Relaxed point defects in Pt5SiSb (P4/mmm)

Each is one defect in a periodic cell, named by the atoms that it adds and removes. Nearby atoms may have rearranged, and its site needn't be the most stable one. Unless it was free, the lattice is the bulk crystal's, which may come from another functional.

One Pt vacancy (Pt39Sb8Si8), relaxed in r2SCAN:
55
Lattice="0 -7.9175 7.2051 -7.9175 0 7.2051 -15.835 -15.835 14.4102" pbc="T T T"
Si -3.959 -3.959 3.603
Si 0 -3.959 3.603
Si -3.959 0 3.603
Pt -1.973 -3.955 5.044
Pt -3.955 -1.973 5.044
Pt -7.917 -7.917 7.205
Pt -4.059 -7.917 7.205
Sb -1.925 -5.993 7.205
Sb -5.936 -5.936 7.205
Pt -7.917 -4.059 7.205
Pt -3.959 -3.959 7.205
Sb -5.993 -1.925 7.205
Pt -7.917 -9.88 9.432
Pt -3.962 -9.891 9.366
Pt -9.88 -7.917 9.432
Pt -5.955 -7.917 9.432
Pt -7.917 -5.955 9.432
Pt -9.891 -3.962 9.366
Si -11.876 -11.876 10.808
Si -7.917 -11.876 10.808
Si -11.876 -7.917 10.808
Si -7.917 -7.917 10.915
Pt -9.891 -11.88 12.249
Pt -5.944 -11.88 12.249
Pt -11.88 -9.891 12.249
Pt -11.88 -5.944 12.249
Pt -7.917 -9.9 12.352
Pt -9.9 -7.917 12.352
Pt -5.935 -7.917 12.352
Pt -7.917 -5.935 12.352
Pt -11.776 -15.835 14.41
Sb -13.91 -13.91 14.41
Sb -9.899 -13.854 14.41
Pt -11.876 -11.876 14.41
Pt -15.835 -11.776 14.41
Sb -13.854 -9.899 14.41
Sb -9.842 -9.842 14.41
Pt -15.835 -17.817 16.468
Pt -17.817 -15.835 16.468
Pt -13.853 -15.835 16.468
Pt -15.835 -13.853 16.468
Pt -11.873 -17.808 16.571
Pt -11.873 -13.862 16.571
Pt -17.808 -11.873 16.571
Pt -13.862 -11.873 16.571
Si -15.835 -15.835 17.905
Pt -15.835 -17.798 19.388
Pt -17.798 -15.835 19.388
Pt -13.872 -15.835 19.388
Pt -15.835 -13.872 19.388
Pt -13.862 -19.79 19.454
Pt -19.79 -13.862 19.454
Sb -17.816 -17.816 21.615
Pt -19.797 -21.779 23.777
Pt -21.779 -19.797 23.777
